Relaxed crystal structures

Fe2Te4O11 (P21/c), relaxed in r2SCAN+U:
{"group": "P2_1/c", "cell": {"a": 11.861, "b": 6.981, "c": 14.198, "beta": 123.17}, "sites": [["Fe", "4e", 0.1142, 0.2462, 0.3714], ["Fe", "4e", 0.285, 0.5451, 0.5986], ["Te", "4e", 0.0025, 0.2409, 0.523], ["Te", "4e", 0.2284, 0.7005, 0.3364], ["Te", "4e", 0.3753, 0.2048, 0.3653], ["Te", "4e", 0.3991, 0.1018, 0.6469], ["O", "4e", 0.0451, 0.7437, 0.2721], ["O", "4e", 0.0701, 0.0625, 0.4607], ["O", "4e", 0.0947, 0.0805, 0.9733], ["O", "4e", 0.164, 0.7231, 0.6134], ["O", "4e", 0.2063, 0.0756, 0.8228], ["O", "4e", 0.2431, 0.0653, 0.3722], ["O", "4e", 0.278, 0.7094, 0.4853], ["O", "4e", 0.2933, 0.1791, 0.2071], ["O", "4e", 0.3653, 0.1732, 0.0632], ["O", "4e", 0.4553, 0.6767, 0.7096], ["O", "4e", 0.4744, 0.5374, 0.8951]]}

NaFe(TeO3)2 (Pbca), relaxed in r2SCAN+U:
{"group": "Pbca", "cell": {"a": 7.862, "b": 13.472, "c": 10.488}, "sites": [["Na", "8c", 0.167, 0.1397, 0.2415], ["Fe", "8c", 0.1956, 0.0204, 0.5001], ["Te", "8c", 0.0475, 0.0763, 0.7868], ["Te", "8c", 0.0813, 0.7338, 0.9925], ["O", "8c", 0.0021, 0.5117, 0.8707], ["O", "8c", 0.0682, 0.7333, 0.8156], ["O", "8c", 0.1247, 0.1642, 0.4683], ["O", "8c", 0.1302, 0.54, 0.3701], ["O", "8c", 0.1794, 0.5512, 0.658], ["O", "8c", 0.2361, 0.6281, 0.022]]}

Pb3Fe2Te2O12 (Cc), relaxed in r2SCAN+U:
{"group": "Cc", "cell": {"a": 9.957, "b": 15.45, "c": 7.216, "beta": 111.72}, "sites": [["Pb", "4a", 0, 0.0659, 0], ["Pb", "4a", 0.042, 0.3084, 0.2674], ["Pb", "4a", 0.3874, 0.1752, 0.1904], ["Fe", "4a", 0.2784, 0.3389, 0.8486], ["Fe", "4a", 0.2876, 0.0047, 0.3883], ["Te", "4a", 0.167, 0.4956, 0.1155], ["Te", "4a", 0.1684, 0.163, 0.645], ["O", "4a", 0.087, 0.0605, 0.7163], ["O", "4a", 0.0927, 0.3965, 0.6682], ["O", "4a", 0.1691, 0.2292, 0.8768], ["O", "4a", 0.1694, 0.4479, 0.3733], ["O", "4a", 0.1802, 0.1115, 0.4105], ["O", "4a", 0.2585, 0.3918, 0.0897], ["O", "4a", 0.2621, 0.0482, 0.1172], ["O", "4a", 0.2635, 0.2652, 0.5974], ["O", "4a", 0.3511, 0.4514, 0.7651], ["O", "4a", 0.3538, 0.1163, 0.8202], ["O", "4a", 0.478, 0.2902, 0.9895], ["O", "4a", 0.482, 0.0556, 0.4972]]}

BaFeTeO6 (C2), relaxed in r2SCANh:
{"group": "C2", "cell": {"a": 5.265, "b": 8.709, "c": 5.788, "beta": 91.88}, "sites": [["Ba", "2a", 0, 0, 0], ["Fe", "2b", 0, 0.675, 0.5], ["Te", "2b", 0, 0.3364, 0.5], ["O", "4c", 0.1101, 0.5131, 0.6842], ["O", "4c", 0.1834, 0.2057, 0.7031], ["O", "4c", 0.194, 0.8168, 0.6751]]}

Fe2TeO6 (P42/mnm), relaxed in r2SCANh:
{"group": "P4_2/mnm", "cell": {"a": 4.599, "c": 9.068}, "sites": [["Te", "2a", 0, 0, 0], ["Fe", "4e", 0, 0, 0.3351], ["O", "4f", 0.2958, 0.2958, 0], ["O", "8j", 0.3076, 0.3076, 0.3396]]}
